Relaxed structures: Fm-3m Pd(111) on P42/mnm MgSb2O6(100)

14 cells of Pd(111) on 2 of MgSb2O6(100), with [1-21] along [010]; the film is strained by −2.6% and −4.1% in the plane and +3.5% along its normal. The learned potential PET-MAD placed the film on the substrate, for up to three pairs of terminations. DFT then relaxed up to 6 Å on each side of the interface, with the rest of the substrate held and the rest of the film rigid, and the same atoms of each slab alone.

The interface (Mg16O96Pd84Sb32), relaxed in r2SCAN+rVV10:
228
Lattice="4.6503 0 0 0 18.5075 0 0 0 44.8" pbc="T T F"
O 2.917 2.961 6.564
O 2.921 6.292 6.564
O 2.917 12.214 6.564
O 2.921 15.545 6.564
O 3.145 0 6.694
O 3.145 9.254 6.694
Mg 2.368 4.627 7.537
Mg 2.368 13.881 7.537
Sb 2.409 1.556 7.672
Sb 2.41 7.695 7.672
Sb 2.409 10.81 7.672
Sb 2.41 16.949 7.672
O 1.311 -0.001 8.397
O 1.311 9.253 8.397
O 1.269 3.017 8.509
O 1.268 6.237 8.508
O 1.269 12.27 8.509
O 1.268 15.491 8.508
O 3.679 1.556 9.148
O 3.696 4.627 9.114
O 3.677 7.698 9.149
O 3.679 10.81 9.148
O 3.696 13.881 9.114
O 3.677 16.952 9.149
Mg 0.024 0 10.027
Sb 4.636 3.082 9.999
Sb 4.635 6.173 9.999
Mg 0.024 9.254 10.027
Sb 4.636 12.336 9.999
Sb 4.635 15.427 9.999
O 0.942 1.589 10.909
O 0.886 4.628 10.877
O 0.942 7.665 10.91
O 0.942 10.843 10.909
O 0.886 13.882 10.877
O 0.942 16.919 10.91
O 3.256 3.043 11.427
O 3.256 6.211 11.428
O 3.256 12.297 11.427
O 3.256 15.465 11.428
O 3.221 0.001 11.464
O 3.221 9.254 11.464
Sb 2.325 1.55 12.343
Mg 2.325 4.627 12.343
Sb 2.325 7.703 12.343
Sb 2.325 10.804 12.343
Mg 2.325 13.881 12.343
Sb 2.325 16.957 12.343
O 1.437 0 13.231
O 1.437 9.254 13.231
O 1.404 3.041 13.264
O 1.404 6.212 13.264
O 1.404 12.295 13.264
O 1.404 15.466 13.264
O 3.729 1.585 13.747
O 3.729 7.668 13.747
O 3.729 10.839 13.747
O 3.729 16.922 13.747
O 3.762 4.627 13.78
O 3.762 13.881 13.78
Mg 0 0 14.668
Sb 0 3.076 14.668
Sb 0 6.177 14.668
Mg 0 9.254 14.668
Sb 0 12.33 14.668
Sb 0 15.431 14.668
O 0.921 1.585 15.589
O 0.888 4.627 15.556
O 0.921 7.668 15.589
O 0.921 10.839 15.589
O 0.888 13.881 15.556
O 0.921 16.922 15.589
O 3.213 0 16.105
O 3.246 3.041 16.072
O 3.246 6.212 16.072
O 3.213 9.254 16.105
O 3.246 12.295 16.072
O 3.246 15.466 16.072
Sb 2.325 1.55 16.993
Mg 2.325 4.627 16.993
Sb 2.325 7.703 16.993
Sb 2.325 10.804 16.993
Mg 2.325 13.881 16.993
Sb 2.325 16.957 16.993
O 1.437 0 17.881
O 1.404 3.041 17.914
O 1.404 6.212 17.914
O 1.437 9.254 17.881
O 1.404 12.295 17.914
O 1.404 15.466 17.914
O 3.729 1.585 18.397
O 3.762 4.627 18.43
O 3.729 7.668 18.397
O 3.729 10.839 18.397
O 3.762 13.881 18.43
O 3.729 16.922 18.397
Mg 0 0 19.318
Sb 0 3.076 19.318
Sb 0 6.177 19.318
Mg 0 9.254 19.318
Sb 0 12.33 19.318
Sb 0 15.431 19.318
O 0.954 1.589 20.184
O 0.896 4.635 20.198
O 0.935 7.666 20.235
O 0.935 10.841 20.235
O 0.896 13.873 20.198
O 0.954 16.919 20.183
O 3.275 3.049 20.745
O 3.275 15.459 20.745
O 3.26 0 20.766
O 3.265 6.215 20.77
O 3.239 9.254 20.831
O 3.265 12.292 20.77
Sb 2.326 1.552 21.609
Sb 2.326 16.956 21.609
Mg 2.303 4.62 21.689
Sb 2.307 7.692 21.669
Sb 2.307 10.816 21.669
Mg 2.303 13.887 21.689
O 1.377 0 22.375
O 1.322 3.003 22.471
O 1.388 9.254 22.515
O 1.322 15.505 22.472
O 1.324 6.232 22.574
O 1.324 12.276 22.574
O 3.64 1.558 23.106
O 3.64 16.95 23.106
O 3.755 4.57 23.168
O 3.596 7.64 23.192
O 3.596 10.868 23.192
O 3.755 13.938 23.168
Mg 0.064 0 23.808
Mg 4.644 9.254 23.895
Sb 0.061 2.992 24.01
Sb 0.062 15.517 24.01
Sb 0 6.128 24.057
Sb 4.65 12.381 24.057
O 1.252 4.535 24.634
O 1.252 13.974 24.634
O 1.133 1.458 24.676
O 1.133 17.05 24.676
O 0.825 7.708 24.971
O 0.824 10.8 24.972
Pd 3.817 2.704 26.475
Pd 3.853 5.365 26.516
Pd 3.853 13.145 26.516
Pd 3.817 15.806 26.475
Pd 1.504 1.346 26.649
Pd 1.524 4.033 26.648
Pd 1.524 14.477 26.648
Pd 1.504 17.164 26.649
Pd 3.827 0.001 26.72
Pd 3.949 7.955 26.737
Pd 3.95 10.555 26.737
Pd 1.6 6.667 26.773
Pd 1.645 9.255 26.798
Pd 1.6 11.844 26.773
Pd 3.042 1.343 28.932
Pd 0.708 2.662 28.946
Pd 3.04 3.98 28.892
Pd 3.041 14.53 28.892
Pd 0.708 15.849 28.946
Pd 3.042 17.167 28.931
Pd 0.732 0.001 28.99
Pd 0.711 5.298 28.995
Pd 3.067 6.606 29.009
Pd 3.1 9.255 29.047
Pd 3.067 11.904 29.009
Pd 0.712 13.212 28.995
Pd 0.758 7.936 29.1
Pd 0.759 10.575 29.1
Pd 2.242 0.002 31.289
Pd 4.56 1.322 31.288
Pd 2.233 2.642 31.27
Pd 4.55 3.956 31.274
Pd 2.236 5.276 31.295
Pd 4.567 6.597 31.33
Pd 2.26 7.927 31.343
Pd 2.26 10.583 31.343
Pd 4.567 11.914 31.33
Pd 2.236 13.235 31.295
Pd 4.55 14.555 31.274
Pd 2.233 15.869 31.27
Pd 4.56 17.189 31.288
Pd 4.581 9.255 31.358
Pd 3.77 0.001 33.624
Pd 1.445 1.323 33.624
Pd 3.77 2.645 33.624
Pd 1.445 3.967 33.624
Pd 3.77 5.289 33.624
Pd 1.445 6.611 33.624
Pd 3.77 7.933 33.624
Pd 1.445 9.255 33.624
Pd 3.77 10.577 33.624
Pd 1.445 11.899 33.624
Pd 3.77 13.221 33.624
Pd 1.445 14.543 33.624
Pd 3.77 15.865 33.624
Pd 1.445 17.187 33.624
Pd 2.99 1.319 35.93
Pd 0.665 2.641 35.93
Pd 2.99 3.963 35.93
Pd 0.665 5.285 35.93
Pd 2.99 6.607 35.93
Pd 0.665 7.929 35.93
Pd 2.99 9.251 35.93
Pd 0.665 10.573 35.93
Pd 2.99 11.895 35.93
Pd 0.665 13.217 35.93
Pd 2.99 14.539 35.93
Pd 0.665 15.861 35.93
Pd 2.99 17.182 35.93
Pd 0.665 18.504 35.93
Pd 2.21 -0.001 38.262
Pd 4.535 1.321 38.262
Pd 2.21 2.643 38.262
Pd 4.535 3.965 38.262
Pd 2.21 5.287 38.262
Pd 4.535 6.609 38.262
Pd 2.21 7.931 38.262
Pd 4.535 9.253 38.262
Pd 2.21 10.575 38.262
Pd 4.535 11.897 38.262
Pd 2.21 13.219 38.262
Pd 4.535 14.541 38.262
Pd 2.21 15.863 38.262
Pd 4.535 17.185 38.262

The strained slab of Fm-3m Pd(111) alone (Pd84), relaxed in r2SCAN+rVV10:
84
Lattice="4.6503 0 0 0 18.5075 0 0 0 25.6" pbc="T T F"
Pd 3.899 0.004 7
Pd 1.573 1.325 6.998
Pd 3.898 2.647 6.997
Pd 1.573 3.969 6.993
Pd 3.898 5.291 6.996
Pd 1.573 6.613 6.996
Pd 3.898 7.935 6.998
Pd 1.573 9.257 6.997
Pd 3.898 10.579 6.997
Pd 1.573 11.901 6.996
Pd 3.898 13.223 6.996
Pd 1.573 14.546 6.994
Pd 3.898 15.867 6.997
Pd 1.573 17.189 6.998
Pd 0.761 0.003 9.326
Pd 3.086 1.325 9.325
Pd 0.76 2.647 9.322
Pd 3.084 3.969 9.321
Pd 0.759 5.291 9.321
Pd 3.085 6.613 9.323
Pd 0.76 7.935 9.323
Pd 3.085 9.257 9.324
Pd 0.76 10.579 9.323
Pd 3.085 11.9 9.323
Pd 0.759 13.222 9.321
Pd 3.084 14.544 9.321
Pd 0.76 15.866 9.322
Pd 3.086 17.188 9.325
Pd 2.278 0.002 11.639
Pd 4.603 1.324 11.639
Pd 2.277 2.647 11.637
Pd 4.602 3.968 11.636
Pd 2.276 5.29 11.637
Pd 4.602 6.612 11.638
Pd 2.276 7.934 11.638
Pd 4.602 9.256 11.638
Pd 2.277 10.578 11.638
Pd 4.602 11.9 11.638
Pd 2.276 13.222 11.637
Pd 4.602 14.543 11.636
Pd 2.277 15.865 11.637
Pd 4.603 17.187 11.638
Pd 3.804 0.001 13.951
Pd 1.479 1.323 13.951
Pd 3.804 2.645 13.951
Pd 1.479 3.967 13.951
Pd 3.804 5.289 13.951
Pd 1.479 6.611 13.951
Pd 3.804 7.933 13.951
Pd 1.479 9.255 13.951
Pd 3.804 10.577 13.951
Pd 1.479 11.899 13.951
Pd 3.804 13.22 13.951
Pd 1.479 14.543 13.951
Pd 3.804 15.864 13.951
Pd 1.479 17.186 13.951
Pd 3.023 1.319 16.257
Pd 0.698 2.641 16.257
Pd 3.023 3.963 16.257
Pd 0.698 5.285 16.257
Pd 3.023 6.607 16.257
Pd 0.698 7.929 16.257
Pd 3.023 9.251 16.257
Pd 0.698 10.572 16.257
Pd 3.023 11.895 16.257
Pd 0.698 13.216 16.257
Pd 3.023 14.538 16.257
Pd 0.698 15.86 16.257
Pd 3.023 17.182 16.257
Pd 0.698 18.504 16.257
Pd 2.244 -0.001 18.589
Pd 4.569 1.321 18.589
Pd 2.244 2.643 18.589
Pd 4.569 3.965 18.589
Pd 2.244 5.287 18.589
Pd 4.569 6.609 18.589
Pd 2.244 7.931 18.589
Pd 4.569 9.253 18.589
Pd 2.244 10.575 18.589
Pd 4.569 11.897 18.589
Pd 2.244 13.219 18.589
Pd 4.569 14.541 18.589
Pd 2.244 15.863 18.589
Pd 4.569 17.185 18.589
